Relaxed point defects in NaCaMnV2P3O12 (C2/c)

Each is one defect in a periodic cell, named by the atoms that it adds and removes. Nearby atoms may have rearranged, and its site needn't be the most stable one. Unless it was free, the lattice is the bulk crystal's, which may come from another functional.

One Mn vacancy (Ca4Mn3Na4O48P12V8, net moment 3 μB), relaxed in r2SCAN+U:
79
Lattice="-5.9337 -6.3234 -0.0509 -3.2687 6.3229 -6.1187 -3.2703 -18.9693 -6.1184" pbc="T T T"
V -10.295 -16.829 -11.481
O -9.833 -14.792 -11.112
Na -7.2 -12.066 -10.704
O -5.863 -7.26 -10.083
P -10.313 -13.899 -9.922
O -9.494 -12.584 -9.873
O -5.397 -10.562 -9.77
O -7.36 -15.446 -9.454
O -8.514 -10.083 -8.828
O -10.054 -14.654 -8.593
O -6.119 -12.619 -8.561
V -5.659 -14.706 -8.446
P -5.337 -11.308 -8.423
O -9.77 -17.859 -8.092
O -5.153 -4.132 -8.103
O -5.169 -16.75 -8.019
P -8.525 -21.713 -7.714
O -9.725 -20.753 -7.679
O -7.368 -20.688 -7.671
Mn -8.548 -15.951 -7.682
Na -8.501 -12.459 -7.7
P -8.55 -9.095 -7.655
O -9.696 -8.054 -7.723
O -7.363 -8.112 -7.663
Mn -8.528 -3.305 -7.7
O -7.275 -17.843 -7.262
O -5.957 -10.458 -7.294
O -7.257 -5.17 -7.242
P -5.778 -17.606 -6.889
V -5.481 -8.405 -6.904
P -5.731 -4.973 -6.928
O -4.984 -18.914 -6.764
O -7.015 -14.704 -6.795
O -4.996 -6.307 -6.808
O -6.991 -2.035 -6.777
O -8.546 -22.715 -6.547
O -8.665 -9.891 -6.341
Ca -9.104 -6.396 -6.197
Ca -3.28 -12.786 -6.061
O -3.784 -9.077 -5.855
O -3.807 3.467 -5.869
O -5.565 -4.209 -5.595
O -5.715 -16.87 -5.537
P -6.784 -13.963 -5.454
O -7.636 -12.678 -5.49
O -7.445 0.062 -5.502
V -6.934 -10.632 -5.358
P -6.76 -1.317 -5.425
O -5.307 -13.642 -5.229
O -5.224 -1.161 -5.13
O -6.433 -8.562 -4.971
O -4.983 -11.025 -4.639
O -2.601 -10.878 -4.614
P -3.866 -9.973 -4.608
Na -3.969 -6.627 -4.614
Mn -3.945 -3.071 -4.601
O -5.26 1.734 -4.614
P -3.999 2.654 -4.59
O -2.895 1.571 -4.505
O -7.26 -14.847 -4.252
O -7.347 -2.174 -4.284
O -2.631 -1.228 -4.103
V -6.769 -16.856 -3.894
V -6.887 -4.264 -3.893
P -7.036 -7.709 -3.836
O -6.337 -6.343 -3.778
O -2.328 -4.205 -3.615
O -4.04 -9.104 -3.35
Ca -4.674 -12.851 -3.139
Ca -4.578 -0.021 -3.103
O -5.157 -3.55 -2.912
O -6.824 -8.4 -2.467
O -2.914 -6.287 -2.389
V -2.375 -8.362 -2.313
P -2.158 -4.959 -2.281
O -6.569 -11.497 -2.028
Na -5.313 -6.053 -1.559
O -2.719 -4.112 -1.104
V -2.22 -2.025 -0.738
